Relaxed structures: Rb2SeF4Br2

One point defect at a time was put into Rb2SeF4Br2: Se vacancy; Br vacancy; Se interstitial. The perfect cell has 36 atoms. Its lattice was held, and the atoms relaxed.

Rb2SeF4Br2 (I4/mmm), relaxed in r2SCAN+D3(BJ)-ATM:
{"group": "I4/mmm", "cell": {"a": 7.142, "c": 8.995}, "sites": [["Br", "4e", 0, 0, 0.2926], ["F", "8i", 0, 0.2696, 0], ["Rb", "4d", 0, 0.5, 0.25], ["Se", "2a", 0, 0, 0]]}

Rb2SeF4Br2 (I4/mmm), relaxed in HSE06:
{"group": "I4/mmm", "cell": {"a": 7.291, "c": 9.098}, "sites": [["Br", "4e", 0, 0, 0.2864], ["F", "8i", 0, 0.2632, 0], ["Rb", "4d", 0, 0.5, 0.25], ["Se", "2a", 0, 0, 0]]}

A neutral Se vacancy in Rb2SeF4Br2 (I4/mmm), 36-atom cell, relaxed in r2SCAN:
{"group": "I4", "cell": {"a": 10.17, "c": 18.073}, "sites": [["Br", "2a", 0, 0, 0.0184], ["Br", "2a", 0, 0, 0.3472], ["Br", "2a", 0, 0, 0.6397], ["Br", "2a", 0, 0, 0.8265], ["Br", "4b", 0, 0.5, 0.1074], ["Br", "4b", 0, 0.5, 0.3987], ["F", "8c", 0.1278, 0.862, 0.0181], ["F", "8c", 0.1322, 0.6355, 0.2538], ["F", "8c", 0.1331, 0.6345, 0.7538], ["F", "8c", 0.1337, 0.8647, 0.499], ["Rb", "8c", 0.2374, 0.2375, 0.6316], ["Rb", "8c", 0.2388, 0.7612, 0.8787], ["Se", "2a", 0, 0, 0.4962], ["Se", "4b", 0, 0.5, 0.2541]]}

A neutral Se vacancy in Rb2SeF4Br2 (I4/mmm), 36-atom cell, relaxed in PBEsol:
{"group": "I4", "cell": {"a": 10.17, "c": 17.915}, "sites": [["Br", "2a", 0, 0, 0.0198], ["Br", "2a", 0, 0, 0.3491], ["Br", "2a", 0, 0, 0.6419], ["Br", "2a", 0, 0, 0.828], ["Br", "4b", 0, 0.5, 0.1073], ["Br", "4b", 0, 0.5, 0.3989], ["F", "8c", 0.1271, 0.8611, 0.0195], ["F", "8c", 0.1313, 0.6371, 0.2533], ["F", "8c", 0.1323, 0.6361, 0.7532], ["F", "8c", 0.1349, 0.8651, 0.4979], ["Rb", "8c", 0.2347, 0.2351, 0.6312], ["Rb", "8c", 0.2371, 0.7628, 0.8783], ["Se", "2a", 0, 0, 0.4959], ["Se", "4b", 0, 0.5, 0.2536]]}

A neutral Se vacancy in Rb2SeF4Br2 (I4/mmm), 36-atom cell, relaxed in r2SCAN+D3(BJ)-ATM:
{"group": "I4", "cell": {"a": 10.101, "c": 17.99}, "sites": [["Br", "2a", 0, 0, 0.0177], ["Br", "2a", 0, 0, 0.3456], ["Br", "2a", 0, 0, 0.6402], ["Br", "2a", 0, 0, 0.8252], ["Br", "4b", 0, 0.5, 0.1068], ["Br", "4b", 0, 0.5, 0.3997], ["F", "8c", 0.1253, 0.8583, 0.0173], ["F", "8c", 0.1325, 0.6368, 0.254], ["F", "8c", 0.1336, 0.6356, 0.754], ["F", "8c", 0.1347, 0.864, 0.4995], ["Rb", "8c", 0.2382, 0.7616, 0.6316], ["Rb", "8c", 0.2394, 0.7606, 0.8789], ["Se", "2a", 0, 0, 0.4965], ["Se", "4b", 0, 0.5, 0.2543]]}

A neutral Br vacancy in Rb2SeF4Br2 (I4/mmm), 36-atom cell, spin-polarized, relaxed in r2SCAN:
{"group": "I4mm", "cell": {"a": 10.17, "c": 18.073}, "sites": [["Br", "2a", 0, 0, 0.3508], ["Br", "2a", 0, 0, 0.6423], ["Br", "2a", 0, 0, 0.8459], ["Br", "4b", 0, 0.5, 0.1034], ["Br", "4b", 0, 0.5, 0.3943], ["F", "8c", 0.134, 0.134, 0.4968], ["F", "8c", 0.1346, 0.1346, 0.0072], ["F", "16e", 0.1337, 0.3655, 0.2494], ["Rb", "8c", 0.242, 0.242, 0.8762], ["Rb", "8c", 0.2427, 0.2427, 0.6248], ["Se", "2a", 0, 0, 0.0093], ["Se", "2a", 0, 0, 0.4959], ["Se", "4b", 0, 0.5, 0.2497]]}

A neutral Br vacancy in Rb2SeF4Br2 (I4/mmm), 36-atom cell, spin-polarized, relaxed in PBEsol:
{"group": "I4mm", "cell": {"a": 10.17, "c": 17.915}, "sites": [["Br", "2a", 0, 0, 0.3514], ["Br", "2a", 0, 0, 0.6436], ["Br", "2a", 0, 0, 0.8446], ["Br", "4b", 0, 0.5, 0.1034], ["Br", "4b", 0, 0.5, 0.3947], ["F", "8c", 0.1344, 0.1344, 0.4962], ["F", "8c", 0.1349, 0.1349, 0.0082], ["F", "16e", 0.134, 0.3651, 0.2493], ["Rb", "8c", 0.2408, 0.2408, 0.6247], ["Rb", "8c", 0.241, 0.241, 0.8761], ["Se", "2a", 0, 0, 0.0085], ["Se", "2a", 0, 0, 0.4958], ["Se", "4b", 0, 0.5, 0.2495]]}

A neutral Br vacancy in Rb2SeF4Br2 (I4/mmm), 36-atom cell, spin-polarized, relaxed in r2SCAN+D3(BJ)-ATM:
{"group": "I4mm", "cell": {"a": 10.101, "c": 17.99}, "sites": [["Br", "2a", 0, 0, 0.3498], ["Br", "2a", 0, 0, 0.6429], ["Br", "2a", 0, 0, 0.8447], ["Br", "4b", 0, 0.5, 0.1027], ["Br", "4b", 0, 0.5, 0.3952], ["F", "8c", 0.1348, 0.1348, 0.4971], ["F", "8c", 0.1354, 0.1354, 0.0067], ["F", "16e", 0.1344, 0.3647, 0.2496], ["Rb", "8c", 0.2425, 0.2425, 0.8762], ["Rb", "8c", 0.2434, 0.2434, 0.6249], ["Se", "2a", 0, 0, 0.0088], ["Se", "2a", 0, 0, 0.4961], ["Se", "4b", 0, 0.5, 0.2498]]}

A neutral Br vacancy in Rb2SeF4Br2 (I4/mmm), 36-atom cell, spin-polarized, relaxed in HSE06:
{"group": "I4mm", "cell": {"a": 10.311, "c": 18.195}, "sites": [["Br", "2a", 0, 0, 0.3531], ["Br", "2a", 0, 0, 0.6397], ["Br", "2a", 0, 0, 0.8503], ["Br", "4b", 0, 0.5, 0.1052], ["Br", "4b", 0, 0.5, 0.3915], ["F", "8c", 0.1316, 0.1316, 0.4946], ["F", "8c", 0.1321, 0.1321, 0.01], ["F", "16e", 0.1314, 0.368, 0.2491], ["Rb", "8c", 0.2398, 0.2398, 0.8763], ["Rb", "8c", 0.2405, 0.2405, 0.6244], ["Se", "2a", 0, 0, 0.0117], ["Se", "2a", 0, 0, 0.4941], ["Se", "4b", 0, 0.5, 0.2491]]}

A neutral Se interstitial in Rb2SeF4Br2 (I4/mmm), 36-atom cell, relaxed in r2SCAN:
37
Lattice="7.1913 7.1913 0 -7.1913 7.1913 0 0 -7.1913 9.0367" pbc="T T T"
Br 3.539 3.628 1.642
Br -3.745 3.713 1.846
Rb 0.046 3.555 2.114
Rb 3.602 7.123 2.115
Rb -3.624 7.406 2.249
Rb -0.239 10.785 2.253
Br 0.019 -0.052 2.537
Br -0.024 7.182 2.546
F -3.818 1.73 4.289
F -1.758 3.464 4.282
Se -3.669 3.642 4.348
F -3.492 5.571 4.345
F -5.598 3.792 4.355
F 1.51 3.772 4.497
F 3.448 5.655 4.497
Se 3.444 3.72 4.552
F 3.421 1.803 4.751
F 5.361 3.689 4.753
Br -0.047 0.01 6.315
Br 0.106 7.054 6.319
Rb 0.218 -3.523 6.693
Rb 3.477 -0.256 6.68
Rb -3.535 0.262 6.665
Rb -0.283 3.5 6.665
Se 3.1 4.071 7.009
Br -3.627 3.599 7.087
Br 4.576 2.565 7.92
F 0.121 -5.373 8.9
F -5.184 -0.145 8.945
F 5.339 -0.137 8.898
F 0.099 5.151 8.946
Se 0.095 7.063 8.928
F -0.078 -1.917 8.963
F -1.969 0.046 8.995
Se -0.049 0.016 8.979
F 1.883 0.004 8.962
F -0.037 1.935 8.996

A neutral Se interstitial in Rb2SeF4Br2 (I4/mmm), 36-atom cell, relaxed in PBEsol:
37
Lattice="7.1912 7.1912 0 -7.1912 7.1912 0 0 -7.1912 8.9575" pbc="T T T"
Br 3.546 3.62 1.651
Br -3.715 3.681 1.816
Rb 0.045 3.56 2.103
Rb 3.596 7.122 2.104
Rb -3.628 7.395 2.225
Rb -0.227 10.79 2.226
Br 0.012 -0.042 2.516
Br -0.031 7.189 2.537
F -3.802 1.715 4.27
F -1.745 3.472 4.265
Se -3.663 3.634 4.315
F -5.598 3.777 4.321
F -3.502 5.568 4.31
F 1.514 3.755 4.437
F 3.447 5.653 4.439
Se 3.454 3.712 4.49
F 3.437 1.788 4.677
F 5.378 3.687 4.673
Br -0.05 0.013 6.268
Br 0.105 7.059 6.26
Rb 0.203 -3.512 6.633
Rb 3.464 -0.252 6.62
Rb -3.536 0.251 6.612
Rb -0.267 3.503 6.614
Br -3.629 3.6 7.023
Se 3.107 4.076 6.95
Br 4.573 2.552 7.854
F 0.112 -5.354 8.822
F 5.323 -0.092 8.819
Se 0.082 7.081 8.85
F -0.086 -1.921 8.891
F -5.19 -0.135 8.871
Se -0.05 0.015 8.908
F 1.886 -0.015 8.89
F -1.974 0.056 8.92
F -0.024 1.94 8.92
F 0.064 5.161 8.872

A neutral Se interstitial in Rb2SeF4Br2 (I4/mmm), 36-atom cell, relaxed in r2SCAN+D3(BJ)-ATM:
37
Lattice="7.1424 7.1424 0 -7.1424 7.1424 0 0 -7.1424 8.9949" pbc="T T T"
Br 3.519 3.615 1.635
Br -3.734 3.706 1.839
Rb 0.01 3.522 2.113
Rb 3.574 7.134 2.116
Rb -3.589 7.338 2.258
Rb -0.203 10.705 2.273
Br 0.02 -0.054 2.535
Br -0.016 7.119 2.541
F -4.178 1.785 4.297
F -1.803 3.064 4.264
Se -3.645 3.627 4.347
F -3.087 5.483 4.332
F -5.501 4.161 4.373
Se 3.416 3.712 4.522
F 1.486 3.807 4.462
F 3.466 5.645 4.464
F 3.347 1.792 4.714
F 5.335 3.632 4.72
Br -0.051 -0.003 6.27
Br 0.108 6.995 6.277
Rb 0.22 -3.529 6.646
Rb 3.448 -0.266 6.607
Rb -3.512 0.283 6.615
Rb -0.285 3.465 6.615
Se 3.076 4.066 6.985
Br -3.598 3.582 7.082
Br 4.527 2.531 7.887
F 0.147 -5.338 8.86
F -0.104 -1.928 8.91
F -5.132 -0.174 8.905
F 5.295 -0.133 8.854
Se -0.047 0.005 8.93
F 1.884 -0.031 8.908
F 0.089 5.091 8.909
Se 0.1 7.002 8.887
F -1.965 0.062 8.95
F -0.006 1.923 8.952
